Relaxed structures: Fm-3m Li3Sb(111) on Fm-3m Mg2Sn(111)

2 cells of Li3Sb(111) on 2 of Mg2Sn(111), with [1-10] along [10-1]; the film is strained by +3.2% and +3.2% in the plane and +0.1% along its normal. The learned potential PET-MAD placed the film on the substrate, for up to three pairs of terminations. DFT then relaxed up to 6 Å on each side of the interface, with the rest of the substrate held and the rest of the film rigid, and the same atoms of each slab alone.

The interface (36 Li, 24 Mg, 12 Sb and 12 Sn atoms), relaxed in r2SCAN+rVV10:
84
Lattice="4.7641 0 0 0 8.2516 0 0 0 57.6" pbc="T T F"
Mg 0.002 -0.001 6.722
Mg 2.384 4.125 6.722
Sn 2.382 1.374 7.372
Sn 0 5.5 7.372
Mg 0.003 2.749 8.461
Mg 2.385 6.875 8.461
Mg 2.385 1.374 10.345
Mg 0.003 5.5 10.345
Sn 0 2.75 11.35
Sn 2.382 6.876 11.35
Mg 0 0 12.323
Mg 2.382 4.126 12.323
Mg 0 2.75 14.268
Mg 2.382 6.876 14.268
Sn 0 0 15.24
Sn 2.382 4.126 15.24
Mg 2.382 1.375 16.213
Mg 0 5.501 16.213
Mg 0 0 18.158
Mg 2.382 4.126 18.158
Sn 2.382 1.375 19.13
Sn 0 5.501 19.13
Mg 0 2.75 20.103
Mg 2.382 6.876 20.103
Mg 2.382 1.375 22.048
Mg 0 5.501 22.048
Sn 0 2.75 23.02
Sn 2.382 6.876 23.02
Mg 0.001 -0.001 23.99
Mg 2.383 4.122 24.017
Mg 0.003 2.763 25.888
Mg 2.385 6.861 25.933
Sn 0.003 0.022 26.904
Sn 2.386 4.1 26.975
Mg 2.386 1.277 27.869
Mg 0.004 5.592 27.921
Li 0.007 2.786 29.009
Li 2.389 4.295 29.779
Li 0.007 8.185 29.756
Sb 2.387 1.483 30.746
Sb 0.011 5.483 30.813
Li 2.403 6.942 31.46
Li 0.006 2.78 31.756
Li 2.386 4.257 32.539
Li 0.049 8.203 32.625
Li 2.408 1.437 33.546
Li 0.008 5.508 33.586
Sb 0.018 2.779 34.53
Sb 2.393 6.919 34.456
Li 0.013 0.039 35.442
Li 2.395 4.164 35.442
Li 2.395 1.415 36.379
Li 0.013 5.541 36.379
Li 0.013 2.788 37.316
Li 2.395 6.914 37.316
Sb 0.013 0.038 38.265
Sb 2.395 4.164 38.265
Li 2.395 1.414 39.212
Li 0.013 5.54 39.212
Li 0.013 2.79 40.148
Li 2.395 6.916 40.148
Li 0.013 0.038 41.086
Li 2.395 4.164 41.086
Sb 2.395 1.413 42.035
Sb 0.013 5.539 42.035
Li 0.013 2.789 42.981
Li 2.395 6.915 42.981
Li 0.013 0.04 43.918
Li 2.395 4.165 43.918
Li 2.395 1.413 44.855
Li 0.013 5.539 44.855
Sb 0.013 2.788 45.804
Sb 2.395 6.914 45.804
Li 2.402 4.217 46.713
Li 0.023 8.246 46.849
Li 2.418 1.615 47.555
Li 0.029 5.339 47.68
Li 2.404 6.911 48.476
Li 0.025 2.701 48.938
Sb 2.405 4.198 49.528
Sb 0.021 8.149 49.804
Li 2.4 1.512 50.439
Li 0.024 5.314 50.366
Li 2.406 6.858 50.933

The strained slab of Fm-3m Li3Sb(111) alone (36 Li and 12 Sb atoms), relaxed in r2SCAN+rVV10:
48
Lattice="4.7641 0 0 0 8.2516 0 0 0 34.56" pbc="T T F"
Li 0.025 2.858 6.485
Li 0.023 8.19 6.929
Li 2.407 4.401 7.003
Sb 2.403 1.571 7.628
Sb 0.024 5.504 7.869
Li 2.407 7.013 8.469
Li 0.013 2.787 8.969
Li 2.386 4.385 9.673
Li 0.028 8.042 9.814
Li 2.403 1.475 10.561
Li 0.01 5.451 10.692
Sb 2.398 6.928 11.527
Sb 0.019 2.767 11.661
Li 0.016 0.04 12.543
Li 2.398 4.166 12.543
Li 2.398 1.416 13.48
Li 0.017 5.542 13.48
Li 0.017 2.79 14.418
Li 2.399 6.916 14.418
Sb 0.016 0.039 15.366
Sb 2.398 4.165 15.366
Li 2.398 1.415 16.313
Li 0.016 5.541 16.313
Li 0.017 2.792 17.249
Li 2.398 6.917 17.249
Li 0.017 0.039 18.187
Li 2.399 4.165 18.187
Sb 2.398 1.415 19.136
Sb 0.016 5.54 19.136
Li 0.016 2.791 20.082
Li 2.398 6.916 20.082
Li 0.017 0.041 21.019
Li 2.398 4.167 21.019
Li 2.399 1.414 21.957
Li 0.017 5.54 21.957
Sb 0.016 2.79 22.905
Sb 2.398 6.916 22.905
Li 2.405 4.219 23.814
Li 0.027 8.247 23.95
Li 2.421 1.616 24.656
Li 0.032 5.341 24.782
Li 2.408 6.912 25.577
Li 0.028 2.702 26.04
Sb 2.409 4.199 26.63
Sb 0.025 8.15 26.905
Li 2.404 1.513 27.54
Li 0.027 5.316 27.468
Li 2.409 6.859 28.035
